Relaxed structures from a DFT study of Sb on Ga's site at the I1 stacking fault on (0001) in GaN (P63mc)

They can include metastable forms and reference structures, such as a clean host or a free molecule. Learned potentials proposed many of the starting structures, and made any amorphous part.

A guest at one site (Ga107N108Sb), relaxed in r2SCAN:
216
Lattice="9.551 -5.5143 0 0 11.0286 0 -1.5918 0.9191 23.3344" pbc="T T T"
Ga 3.214 0 -0.002
Ga 6.358 -0.002 -0.002
Ga 3.181 5.523 -0.002
Ga 1.607 8.245 -0.002
Sb 9.503 -5.485 0.058
N 4.786 -2.764 1.949
N 7.975 -2.761 1.946
N 1.587 2.756 1.947
N 4.773 2.752 1.948
N 7.957 2.761 1.947
N 0.003 5.519 1.948
N 6.379 5.502 1.947
N 3.186 -0.01 1.953
N 6.371 -0.003 1.95
N 3.188 5.512 1.95
N 1.601 8.273 1.953
N 0.022 11.014 2.411
Ga 6.381 -3.685 2.593
Ga 4.785 -0.925 2.597
Ga 7.964 -0.919 2.595
Ga 3.18 1.832 2.597
Ga 6.366 1.833 2.595
Ga 1.595 4.598 2.595
Ga 4.777 4.59 2.595
Ga 3.193 7.346 2.597
Ga 0.003 7.358 2.598
Ga 1.64 -0.948 2.696
Ga 0.007 1.868 2.686
Ga 7.936 4.572 2.686
N 6.375 -3.681 4.548
N 4.787 -0.923 4.548
N 7.962 -0.917 4.546
N 6.367 1.831 4.546
N 1.598 4.598 4.546
N 4.774 4.591 4.546
N 3.193 7.344 4.548
N 1.645 -0.95 4.634
N 3.185 1.834 4.551
N 0.004 1.883 4.624
N 7.921 4.568 4.624
N 0.004 7.353 4.551
Ga 0.007 -0.005 5.145
Ga 4.781 -2.761 5.188
Ga 7.952 -2.746 5.216
Ga 3.21 0 5.22
Ga 6.373 -0.003 5.189
Ga 7.956 2.737 5.217
Ga 1.607 2.769 5.217
Ga 4.779 2.754 5.188
Ga 0.004 5.511 5.188
Ga 3.188 5.51 5.189
Ga 6.353 5.514 5.216
Ga 1.604 8.248 5.221
N 4.777 -2.758 7.141
N 0.004 -0.003 7.127
N 6.371 -0.002 7.141
N 4.781 2.756 7.141
N 0.003 5.509 7.141
N 3.187 5.512 7.141
N 7.953 -2.755 7.16
N 3.197 0.004 7.164
N 7.962 2.744 7.161
N 1.604 2.76 7.161
N 6.362 5.518 7.16
N 1.595 8.257 7.164
Ga 6.365 -3.675 7.792
Ga 1.591 -0.919 7.77
Ga 4.783 -0.923 7.787
Ga 7.962 -0.918 7.786
Ga 0.003 1.831 7.77
Ga 3.192 1.84 7.792
Ga 6.367 1.834 7.786
Ga 1.595 4.597 7.786
Ga 4.775 4.592 7.786
Ga 7.966 4.596 7.77
Ga 0.002 7.343 7.792
Ga 3.19 7.347 7.787
N 6.368 -3.677 9.739
N 1.593 -0.92 9.727
N 4.78 -0.923 9.736
N 7.961 -0.918 9.735
N 0.002 1.837 9.727
N 3.187 1.838 9.739
N 6.367 1.836 9.735
N 1.593 4.597 9.735
N 4.776 4.592 9.735
N 7.961 4.594 9.727
N 0.001 7.349 9.739
N 3.188 7.35 9.736
Ga 4.778 -2.759 10.372
Ga 7.963 -2.759 10.364
Ga 0.001 -0.001 10.36
Ga 3.184 -0.003 10.362
Ga 6.369 -0.002 10.369
Ga 1.591 2.756 10.364
Ga 4.777 2.756 10.371
Ga 7.96 2.758 10.364
Ga 0.002 5.513 10.371
Ga 3.185 5.513 10.369
Ga 6.37 5.511 10.364
Ga 1.594 8.272 10.362
N 4.776 -2.758 12.322
N 7.96 -2.758 12.318
N 0 0 12.315
N 3.183 -0.001 12.315
N 6.367 -0.001 12.319
N 1.591 2.757 12.317
N 4.776 2.757 12.321
N 7.959 2.758 12.317
N 0 5.513 12.321
N 3.184 5.514 12.319
N 6.368 5.513 12.318
N 1.592 8.272 12.315
Ga 7.96 -4.596 12.955
Ga 3.182 -1.838 12.954
Ga 6.369 -1.838 12.956
Ga 1.591 0.918 12.953
Ga 4.774 0.918 12.954
Ga 7.959 0.919 12.953
Ga 0 3.675 12.956
Ga 3.183 3.676 12.953
Ga 6.368 3.676 12.956
Ga 1.592 6.435 12.954
Ga 4.776 6.432 12.956
Ga 0 9.191 12.953
N 7.958 -4.595 14.907
N 3.18 -1.836 14.902
N 6.367 -1.836 14.906
N 1.591 0.918 14.904
N 4.773 0.919 14.903
N 7.958 0.919 14.901
N -0.001 3.677 14.907
N 3.182 3.677 14.901
N 6.365 3.676 14.907
N 1.59 6.435 14.903
N 4.773 6.433 14.906
N 0 9.191 14.904
Ga 4.771 -2.755 15.533
Ga 7.958 -2.756 15.54
Ga -0.001 0 15.541
Ga 3.183 -0.001 15.54
Ga 6.366 0.004 15.538
Ga 1.593 2.757 15.535
Ga 4.771 2.756 15.537
Ga 7.959 2.755 15.535
Ga -0.002 5.518 15.537
Ga 3.179 5.513 15.538
Ga 6.365 5.514 15.54
Ga 1.592 8.272 15.54
N 4.766 -2.752 17.48
N 7.957 -2.752 17.494
N -0.001 0 17.495
N 3.183 -0.001 17.491
N 6.364 0.008 17.487
N 1.595 2.759 17.483
N 4.767 2.755 17.487
N 7.959 2.753 17.483
N -0.003 5.522 17.487
N 3.175 5.513 17.487
N 6.361 5.514 17.494
N 1.592 8.272 17.491
Ga 7.955 -4.593 18.12
Ga 3.179 -1.836 18.132
Ga 6.353 -1.83 18.111
Ga 1.596 0.925 18.12
Ga 4.771 0.92 18.132
Ga 7.957 0.919 18.131
Ga 0.009 3.685 18.11
Ga 3.182 3.678 18.131
Ga 6.364 3.664 18.11
Ga 1.588 6.436 18.132
Ga 4.761 6.441 18.111
Ga -0.003 9.183 18.12
N 7.95 -4.59 20.083
N 3.177 -1.834 20.087
N 6.343 -1.824 20.055
N 1.599 0.929 20.07
N 4.769 0.92 20.084
N 7.956 0.917 20.086
N 0.021 3.691 20.054
N 3.183 3.68 20.086
N 6.364 3.651 20.054
N 1.588 6.438 20.084
N 4.751 6.447 20.056
N -0.005 9.179 20.07
Ga 7.958 -2.712 20.64
Ga 6.328 5.493 20.64
Ga 4.771 -2.755 20.719
Ga 0.014 -0.008 20.666
Ga 3.181 0.001 20.727
Ga 6.361 0.005 20.725
Ga 1.59 2.761 20.722
Ga 4.77 2.755 20.725
Ga 7.955 2.756 20.722
Ga -0.001 5.52 20.725
Ga 3.176 5.517 20.725
Ga 1.59 8.273 20.727
N 7.969 -2.569 22.556
N 0.087 -0.051 22.608
N 6.211 5.412 22.557
N 4.783 -2.762 22.68
N 3.192 -0.008 22.683
N 6.356 0.028 22.681
N 4.749 2.736 22.681
N 1.583 2.755 22.682
N 7.956 2.765 22.682
N 0.005 5.548 22.681
N 3.154 5.51 22.681
N 1.603 8.268 22.683
Ga 3.188 -1.841 23.329
Ga 6.355 -1.797 23.322
Ga 7.956 0.925 23.327
Ga 6.335 3.636 23.324
Ga 0.019 3.724 23.323
Ga 3.176 3.675 23.327
Ga 4.734 6.424 23.322

A guest at one site (Ga107N108Sb), relaxed in r2SCAN:
216
Lattice="9.551 -5.5143 0 0 11.0286 0 -1.5918 0.9191 23.3344" pbc="T T T"
Ga 3.185 0.013 0.012
Ga 6.338 -0.013 0.001
Ga 3.181 5.547 0.001
Ga 1.582 8.264 0.012
Sb 9.381 -5.416 0.061
N 7.988 -2.766 1.946
N 4.783 2.75 1.949
N 1.601 2.755 1.947
N 7.966 2.751 1.947
N 0.011 5.513 1.949
N 6.39 5.495 1.946
N 4.796 -2.768 1.952
N 3.202 -0.011 1.963
N 6.379 -0.01 1.954
N 3.198 5.51 1.954
N 1.611 8.262 1.963
N 0.07 -0.04 2.284
Ga 6.393 -3.69 2.586
Ga 4.798 -0.93 2.601
Ga 7.973 -0.925 2.594
Ga 3.192 1.832 2.6
Ga 6.373 1.828 2.596
Ga 1.604 4.596 2.596
Ga 4.788 4.587 2.594
Ga 0.01 7.349 2.6
Ga 3.205 7.339 2.601
Ga 1.667 -0.962 2.692
Ga 0.024 1.854 2.665
Ga 7.958 4.568 2.664
N 6.385 -3.686 4.544
N 7.973 -0.924 4.547
N 6.379 1.829 4.548
N 1.606 4.591 4.548
N 4.787 4.587 4.547
N 1.646 -0.95 4.629
N 4.796 -0.928 4.552
N 3.196 1.83 4.554
N 0.015 1.856 4.602
N 7.952 4.574 4.601
N 0.014 7.347 4.554
N 3.202 7.34 4.552
Ga 4.792 -2.766 5.189
Ga 7.965 -2.756 5.206
Ga 0.022 -0.012 5.175
Ga 3.218 -0.004 5.22
Ga 6.383 -0.007 5.19
Ga 7.968 2.738 5.21
Ga 1.614 2.76 5.21
Ga 4.789 2.751 5.19
Ga 0.013 5.506 5.19
Ga 3.199 5.505 5.19
Ga 6.37 5.51 5.206
Ga 1.613 8.244 5.22
N 4.786 -2.762 7.142
N 0.012 -0.006 7.139
N 6.379 -0.005 7.142
N 4.788 2.753 7.141
N 0.01 5.507 7.141
N 3.195 5.508 7.142
N 7.964 -2.76 7.153
N 3.204 0 7.164
N 7.97 2.745 7.155
N 1.608 2.755 7.155
N 6.373 5.513 7.153
N 1.603 8.255 7.164
Ga 6.375 -3.68 7.789
Ga 1.602 -0.924 7.778
Ga 4.791 -0.926 7.787
Ga 7.969 -0.923 7.785
Ga 0.01 1.831 7.777
Ga 3.198 1.837 7.791
Ga 6.375 1.831 7.785
Ga 1.603 4.593 7.785
Ga 4.784 4.589 7.784
Ga 7.971 4.591 7.777
Ga 0.009 7.341 7.791
Ga 3.198 7.344 7.787
N 6.373 -3.679 9.737
N 1.598 -0.922 9.731
N 4.784 -0.924 9.736
N 7.966 -0.921 9.734
N 0.006 1.835 9.73
N 3.191 1.837 9.739
N 6.372 1.834 9.734
N 1.598 4.594 9.734
N 4.781 4.591 9.734
N 7.965 4.592 9.73
N 0.005 7.347 9.739
N 3.193 7.348 9.736
Ga 4.782 -2.76 10.372
Ga 7.966 -2.76 10.367
Ga 0.006 -0.003 10.364
Ga 3.189 -0.004 10.365
Ga 6.374 -0.003 10.369
Ga 1.596 2.755 10.367
Ga 4.782 2.755 10.371
Ga 7.964 2.756 10.367
Ga 0.006 5.511 10.371
Ga 3.19 5.511 10.369
Ga 6.374 5.511 10.367
Ga 1.598 8.269 10.365
N 4.777 -2.757 12.323
N 7.962 -2.758 12.32
N 0.001 0 12.317
N 3.185 -0.001 12.317
N 6.369 0 12.32
N 1.592 2.756 12.319
N 4.778 2.757 12.321
N 7.961 2.758 12.319
N 0.002 5.513 12.321
N 3.185 5.514 12.32
N 6.369 5.513 12.32
N 1.593 8.272 12.317
Ga 7.961 -4.596 12.958
Ga 3.183 -1.837 12.957
Ga 6.37 -1.838 12.958
Ga 1.592 0.918 12.957
Ga 4.775 0.918 12.957
Ga 7.96 0.92 12.955
Ga 0.001 3.676 12.96
Ga 3.184 3.676 12.955
Ga 6.369 3.676 12.96
Ga 1.593 6.435 12.957
Ga 4.777 6.432 12.958
Ga 0.002 9.192 12.957
N 7.957 -4.593 14.91
N 3.178 -1.834 14.906
N 6.365 -1.834 14.908
N 1.588 0.919 14.907
N 4.77 0.919 14.905
N 7.956 0.922 14.903
N -0.001 3.679 14.91
N 3.18 3.679 14.903
N 6.365 3.677 14.91
N 1.589 6.439 14.905
N 4.772 6.434 14.908
N -0.001 9.195 14.907
Ga 4.769 -2.753 15.536
Ga 7.956 -2.754 15.544
Ga -0.003 0.002 15.547
Ga 3.179 0.002 15.547
Ga 6.364 0.007 15.54
Ga 1.592 2.757 15.54
Ga 4.769 2.757 15.539
Ga 7.96 2.758 15.54
Ga -0.003 5.521 15.539
Ga 3.177 5.515 15.54
Ga 6.364 5.516 15.544
Ga 1.588 8.275 15.547
N 4.761 -2.748 17.481
N 7.953 -2.748 17.496
N -0.009 0.006 17.502
N 3.174 0.004 17.499
N 6.359 0.013 17.489
N 1.594 2.757 17.487
N 4.762 2.756 17.486
N 7.961 2.757 17.488
N -0.006 5.527 17.486
N 3.168 5.516 17.489
N 6.357 5.516 17.496
N 1.584 8.279 17.499
Ga 7.948 -4.588 18.129
Ga 3.175 -1.832 18.138
Ga 6.349 -1.825 18.112
Ga 1.585 0.925 18.137
Ga 4.765 0.923 18.136
Ga 7.953 0.922 18.135
Ga 0.009 3.69 18.108
Ga 3.179 3.681 18.135
Ga 6.361 3.662 18.108
Ga 1.584 6.441 18.136
Ga 4.755 6.444 18.112
Ga -0.008 9.194 18.137
N 6.359 3.641 20.045
N 0.027 3.702 20.045
N 7.93 -4.578 20.093
N 3.171 -1.83 20.091
N 6.337 -1.817 20.054
N 1.576 0.927 20.095
N 4.757 0.92 20.087
N 7.951 0.92 20.089
N 3.179 3.684 20.089
N 1.582 6.45 20.087
N 4.742 6.45 20.054
N -0.014 9.201 20.095
Ga 7.961 -2.692 20.637
Ga 6.312 5.481 20.637
Ga 4.768 -2.752 20.718
Ga -0.022 0.013 20.71
Ga 3.169 0.003 20.733
Ga 6.353 0.009 20.728
Ga 1.586 2.767 20.727
Ga 4.764 2.755 20.729
Ga 7.948 2.758 20.727
Ga -0.004 5.526 20.729
Ga 3.169 5.523 20.728
Ga 1.582 8.283 20.733
N 8.01 -2.489 22.534
N 6.161 5.338 22.534
N 4.783 -2.761 22.679
N -0.02 0.012 22.689
N 3.159 -0.008 22.689
N 6.342 0.033 22.684
N 4.73 2.715 22.683
N 1.586 2.763 22.687
N 7.952 2.76 22.687
N 3.143 5.52 22.684
N 0.015 5.575 22.683
N 1.587 8.298 22.689
Ga 3.187 -1.839 23.331
Ga 6.367 -1.798 23.315
Ga 7.953 0.922 23.326
Ga 6.321 3.605 23.321
Ga 3.178 3.681 23.326
Ga 0.039 3.753 23.321
Ga 4.741 6.415 23.315

A guest at one site (Ga107N108Sb), relaxed in r2SCAN:
216
Lattice="9.551 -5.5143 0 0 11.0286 0 -1.5918 0.9191 23.3344" pbc="T T T"
Sb -0.003 11.027 0.089
N 7.968 -2.761 1.943
N 3.174 -0.011 1.944
N 6.364 -0.002 1.942
N 1.577 2.754 1.943
N 4.765 2.751 1.946
N 7.952 2.766 1.943
N -0.003 5.521 1.946
N 3.181 5.513 1.942
N 6.372 5.503 1.943
N 1.593 8.28 1.944
N 4.78 8.265 1.946
Ga 4.777 -0.923 2.597
Ga 7.956 -0.916 2.597
Ga 3.17 1.83 2.601
Ga 6.36 1.834 2.597
Ga 1.589 4.599 2.597
Ga 4.768 4.591 2.597
Ga 3.185 7.348 2.597
Ga 6.375 7.344 2.601
Ga -0.003 7.363 2.601
Ga -0.003 1.886 2.713
Ga 7.914 4.569 2.713
Ga 1.632 10.083 2.713
N -0.003 11.027 2.71
N 4.788 -0.923 4.544
N 7.951 -0.906 4.544
N 6.355 1.825 4.544
N 1.594 4.608 4.544
N 4.758 4.591 4.544
N 3.191 7.339 4.544
N 3.177 1.834 4.551
N 6.369 7.348 4.551
N -0.003 7.356 4.551
N -0.003 1.942 4.651
N 7.865 4.541 4.651
N 1.681 10.055 4.651
Ga -0.003 11.027 5.018
Ga 7.939 -2.732 5.229
Ga 3.213 0 5.229
Ga 6.365 -0.002 5.192
Ga 7.942 2.727 5.229
Ga 1.606 2.783 5.229
Ga 4.772 2.755 5.188
Ga -0.003 5.513 5.188
Ga 3.181 5.513 5.192
Ga 6.332 5.514 5.229
Ga 1.604 8.241 5.229
Ga 4.773 8.269 5.188
N 6.365 -0.002 7.144
N 4.777 2.758 7.141
N -0.003 5.508 7.141
N 3.181 5.513 7.144
N 4.769 8.272 7.141
N -0.003 11.027 7.081
N 7.941 -2.75 7.17
N 3.196 0.007 7.17
N 7.956 2.738 7.17
N 1.604 2.764 7.17
N 6.349 5.522 7.17
N 1.589 8.252 7.17
Ga -0.003 1.819 7.748
Ga 7.971 4.602 7.748
Ga 1.574 10.117 7.748
Ga 4.777 -0.923 7.79
Ga 7.956 -0.916 7.79
Ga 3.189 1.841 7.795
Ga 6.361 1.834 7.79
Ga 1.589 4.598 7.79
Ga 4.769 4.592 7.791
Ga -0.003 7.341 7.795
Ga 3.185 7.348 7.79
Ga 6.356 7.355 7.796
N 4.776 -0.924 9.739
N 7.957 -0.917 9.74
N -0.003 1.835 9.716
N 3.183 1.838 9.743
N 6.361 1.835 9.739
N 1.588 4.598 9.739
N 4.77 4.591 9.74
N 7.958 4.594 9.716
N -0.003 7.348 9.743
N 3.185 7.35 9.739
N 6.362 7.352 9.743
N 1.587 10.109 9.716
Ga 7.961 -2.761 10.358
Ga 3.177 -0.005 10.357
Ga 6.364 -0.002 10.37
Ga 1.584 2.754 10.357
Ga 4.772 2.755 10.373
Ga 7.955 2.761 10.357
Ga -0.003 5.514 10.373
Ga 3.181 5.513 10.37
Ga 6.369 5.509 10.358
Ga 1.59 8.275 10.357
Ga 4.774 8.269 10.373
Ga -0.003 11.027 10.35
N 7.958 -2.759 12.316
N 3.18 -0.003 12.314
N 6.364 -0.002 12.322
N 1.587 2.755 12.315
N 4.773 2.755 12.324
N 7.956 2.757 12.315
N -0.003 5.513 12.324
N 3.181 5.513 12.322
N 6.366 5.511 12.316
N 1.589 8.271 12.314
N 4.773 8.269 12.325
N -0.003 11.027 12.311
Ga 1.588 0.916 12.947
Ga 7.958 6.431 12.949
Ga -0.002 9.19 12.947
Ga 6.367 -1.84 12.953
Ga 4.77 0.916 12.952
Ga 7.956 0.919 12.951
Ga -0.003 3.674 12.953
Ga 3.179 3.674 12.951
Ga 6.365 3.675 12.953
Ga 1.589 6.434 12.952
Ga 4.774 6.43 12.953
Ga 3.179 9.19 12.951
N 6.365 -1.839 14.906
N 1.59 0.917 14.902
N 4.772 0.917 14.904
N 7.956 0.917 14.902
N -0.003 3.676 14.906
N 3.181 3.675 14.902
N 6.364 3.673 14.906
N 1.589 6.433 14.904
N 4.772 6.431 14.906
N 7.957 6.431 14.905
N -0.002 9.188 14.902
N 3.179 9.19 14.902
Ga 7.957 -2.757 15.534
Ga 3.182 -0.003 15.535
Ga 6.364 0.001 15.535
Ga 1.591 2.756 15.531
Ga 4.77 2.754 15.535
Ga 7.957 2.754 15.531
Ga -0.003 5.516 15.535
Ga 3.178 5.511 15.535
Ga 6.363 5.511 15.534
Ga 1.591 8.269 15.535
Ga 4.771 8.271 15.531
Ga -0.001 11.026 15.533
N 7.956 -2.754 17.49
N 3.185 -0.004 17.488
N 6.364 0.004 17.488
N 1.594 2.758 17.482
N 4.768 2.753 17.488
N 7.957 2.75 17.482
N -0.003 5.518 17.488
N 3.176 5.51 17.488
N 6.36 5.51 17.49
N 1.593 8.267 17.488
N 4.768 8.273 17.482
N 0.002 11.024 17.488
Ga 6.355 -1.834 18.11
Ga 1.598 0.922 18.11
Ga 4.772 0.917 18.128
Ga 7.956 0.916 18.128
Ga 0.006 3.68 18.11
Ga 3.182 3.675 18.128
Ga 6.364 3.663 18.11
Ga 1.589 6.432 18.128
Ga 4.763 6.437 18.11
Ga 7.957 6.431 18.103
Ga -0.002 9.178 18.11
Ga 3.18 9.189 18.128
N 6.349 -1.831 20.06
N 1.605 0.926 20.06
N 4.773 0.917 20.083
N 7.956 0.915 20.084
N 0.013 3.684 20.06
N 3.183 3.676 20.084
N 6.364 3.656 20.06
N 1.589 6.432 20.083
N 4.757 6.441 20.06
N 7.956 6.432 20.062
N -0.003 9.171 20.06
N 3.179 9.19 20.084
Ga 7.956 -2.735 20.637
Ga 6.344 5.501 20.637
Ga 0.018 11.015 20.638
Ga 3.183 -0.002 20.721
Ga 6.364 0.001 20.721
Ga 1.59 2.756 20.718
Ga 4.771 2.753 20.721
Ga 7.956 2.754 20.718
Ga -0.002 5.515 20.721
Ga 3.178 5.512 20.721
Ga 1.591 8.268 20.721
Ga 4.771 8.27 20.718
N 7.956 -2.668 22.572
N 6.286 5.467 22.572
N 0.075 10.982 22.573
N 3.192 -0.008 22.677
N 6.364 0.011 22.677
N 4.762 2.748 22.677
N 1.582 2.751 22.678
N 7.956 2.764 22.678
N -0.002 5.526 22.677
N 3.169 5.507 22.677
N 1.6 8.263 22.677
N 4.78 8.266 22.678
Ga 6.351 -1.812 23.327
Ga 1.62 0.915 23.327
Ga 4.773 0.917 23.328
Ga 7.956 0.923 23.33
Ga 6.347 3.649 23.327
Ga 0.01 3.703 23.327
Ga 3.176 3.672 23.33
Ga 1.589 6.432 23.328
Ga 4.742 6.429 23.327
Ga 0.015 9.163 23.327
Ga 3.186 9.186 23.33

A guest at one site (Ga107N108Sb), relaxed in r2SCAN:
216
Lattice="9.551 -5.5143 0 0 11.0286 0 -1.5918 0.9191 23.3344" pbc="T T T"
Ga 7.947 -2.764 0.011
Ga 6.393 -0.021 -0.001
Ga 1.603 2.75 0.011
Ga 3.157 5.493 -0.001
Sb -0.001 10.832 0.059
N 4.779 -2.75 1.948
N 3.186 0.007 1.946
N 4.772 2.765 1.948
N 7.953 2.784 1.944
N 6.365 5.521 1.946
N 1.597 8.299 1.944
N 7.96 -2.738 1.962
N 6.37 0.012 1.953
N 1.591 2.776 1.962
N 0 5.535 1.951
N 3.181 5.527 1.953
N 0 0.077 2.285
Ga 6.369 -3.669 2.598
Ga 4.781 -0.912 2.594
Ga 7.958 -0.897 2.599
Ga 3.182 1.846 2.598
Ga 6.366 1.851 2.592
Ga 1.593 4.618 2.599
Ga 4.769 4.603 2.594
Ga 0 7.379 2.585
Ga 3.185 7.365 2.592
Ga 1.617 -0.909 2.663
Ga 0 1.922 2.691
Ga 7.934 4.605 2.663
N 4.779 -0.907 4.546
N 6.366 1.85 4.545
N 4.772 4.607 4.546
N 0 7.37 4.543
N 3.185 7.364 4.545
N 6.369 -3.664 4.552
N 1.615 -0.918 4.6
N 7.957 -0.9 4.55
N 0 1.898 4.628
N 3.182 1.85 4.552
N 1.594 4.615 4.55
N 7.936 4.597 4.6
Ga 4.774 -2.745 5.188
Ga 7.945 -2.728 5.219
Ga 0 0.023 5.173
Ga 3.196 0.015 5.208
Ga 6.366 0.015 5.188
Ga 1.605 2.786 5.219
Ga 4.776 2.77 5.188
Ga 7.956 2.759 5.205
Ga 0 5.531 5.188
Ga 3.185 5.529 5.188
Ga 6.354 5.529 5.209
Ga 1.595 8.273 5.205
N 4.773 -2.747 7.14
N 0 0.011 7.138
N 6.366 0.01 7.14
N 4.777 2.768 7.14
N 0 5.523 7.14
N 3.184 5.525 7.14
N 7.95 -2.742 7.162
N 3.189 0.013 7.154
N 1.601 2.772 7.162
N 7.959 2.761 7.151
N 6.361 5.527 7.154
N 1.591 8.275 7.151
Ga 6.361 -3.665 7.79
Ga 1.59 -0.909 7.775
Ga 4.778 -0.911 7.784
Ga 7.958 -0.905 7.786
Ga 0 1.847 7.776
Ga 3.189 1.849 7.79
Ga 6.366 1.846 7.783
Ga 1.593 4.61 7.786
Ga 4.773 4.603 7.784
Ga 7.961 4.605 7.776
Ga 0 7.358 7.786
Ga 3.185 7.361 7.783
N 6.365 -3.672 9.737
N 1.592 -0.914 9.728
N 4.777 -0.916 9.733
N 7.959 -0.912 9.734
N 0 1.843 9.73
N 3.185 1.843 9.737
N 6.366 1.842 9.732
N 1.592 4.603 9.734
N 4.774 4.599 9.733
N 7.959 4.6 9.729
N -0.001 7.356 9.735
N 3.185 7.357 9.732
Ga 4.775 -2.753 10.37
Ga 7.96 -2.753 10.365
Ga 0 0.005 10.363
Ga 3.183 0.003 10.365
Ga 6.367 0.004 10.368
Ga 1.591 2.762 10.365
Ga 4.776 2.761 10.369
Ga 7.958 2.762 10.365
Ga 0 5.519 10.369
Ga 3.184 5.519 10.368
Ga 6.367 5.517 10.366
Ga 1.592 8.276 10.364
N 4.776 -2.758 12.32
N 7.959 -2.758 12.318
N 0 0 12.317
N 3.183 -0.001 12.317
N 6.367 -0.001 12.318
N 1.59 2.757 12.317
N 4.776 2.756 12.319
N 7.959 2.756 12.318
N -0.001 5.513 12.319
N 3.184 5.514 12.319
N 6.367 5.513 12.319
N 1.591 8.27 12.315
Ga 7.959 -4.596 12.957
Ga 6.369 -1.839 12.958
Ga 1.591 0.918 12.956
Ga 4.776 0.917 12.955
Ga 7.959 0.917 12.956
Ga -0.001 3.675 12.957
Ga 3.183 3.675 12.954
Ga 6.367 3.675 12.957
Ga 1.591 6.432 12.955
Ga 4.776 6.432 12.958
Ga 0 9.19 12.955
Ga 3.183 9.189 12.954
N 6.37 -1.844 14.907
N 1.593 0.914 14.907
N 4.778 0.911 14.904
N 7.959 0.91 14.905
N -0.003 3.671 14.907
N 3.183 3.67 14.901
N 6.366 3.67 14.906
N 1.589 6.426 14.904
N 4.774 6.428 14.908
N 7.959 6.428 14.908
N 0.001 9.184 14.905
N 3.183 9.184 14.901
Ga 7.959 -2.764 15.547
Ga 3.187 -0.008 15.538
Ga 6.368 -0.007 15.546
Ga 4.772 2.748 15.539
Ga 7.959 2.747 15.534
Ga 1.592 2.755 15.538
Ga -0.001 5.507 15.545
Ga 3.18 5.506 15.538
Ga 6.366 5.508 15.542
Ga 1.595 8.263 15.539
Ga 4.775 8.27 15.538
Ga 0.001 11.022 15.541
N 4.775 -2.758 17.486
N 7.959 -2.77 17.501
N 3.191 -0.014 17.485
N 6.369 -0.012 17.497
N 4.768 2.741 17.487
N 7.959 2.738 17.48
N 1.592 2.756 17.486
N -0.003 5.502 17.497
N 3.175 5.5 17.485
N 6.363 5.502 17.495
N 1.598 8.255 17.487
N 0.004 11.016 17.494
Ga 6.366 -1.85 18.135
Ga 1.607 0.918 18.106
Ga 4.777 0.906 18.134
Ga 7.959 0.906 18.136
Ga 0.001 3.665 18.135
Ga 3.185 3.667 18.133
Ga 6.365 3.651 18.11
Ga 1.589 6.42 18.134
Ga 4.759 6.432 18.106
Ga 7.959 6.417 18.127
Ga 0.001 9.166 18.111
Ga 3.182 9.181 18.133
N 1.626 0.927 20.044
N 4.74 6.441 20.044
N 6.369 -1.858 20.093
N 4.784 0.9 20.086
N 7.959 0.902 20.089
N 6.364 3.637 20.053
N -0.002 3.657 20.093
N 3.188 3.666 20.088
N 1.583 6.414 20.086
N 7.959 6.398 20.091
N 0.002 9.151 20.053
N 3.179 9.181 20.088
Ga 0.056 -0.033 20.636
Ga 6.31 5.481 20.636
Ga 7.959 -2.785 20.708
Ga 3.191 -0.011 20.728
Ga 6.372 -0.016 20.732
Ga 1.597 2.745 20.726
Ga 4.775 2.738 20.727
Ga 7.959 2.746 20.717
Ga -0.005 5.498 20.732
Ga 3.176 5.503 20.727
Ga 1.592 8.252 20.727
Ga 4.77 8.259 20.726
N 0.255 -0.093 22.533
N 6.111 5.421 22.532
N 7.959 -2.781 22.686
N 3.243 -0.02 22.681
N 6.387 -0.019 22.688
N 1.593 2.747 22.685
N 4.759 2.717 22.683
N 7.959 2.763 22.678
N -0.02 5.495 22.688
N 3.124 5.494 22.681
N 1.607 8.231 22.683
N 4.774 8.261 22.685
Ga 1.677 0.912 23.32
Ga 3.184 3.667 23.325
Ga 6.333 3.653 23.314
Ga -1.592 6.434 23.329
Ga 4.69 6.427 23.32
Ga 0.034 9.167 23.314
Ga 3.183 9.181 23.325
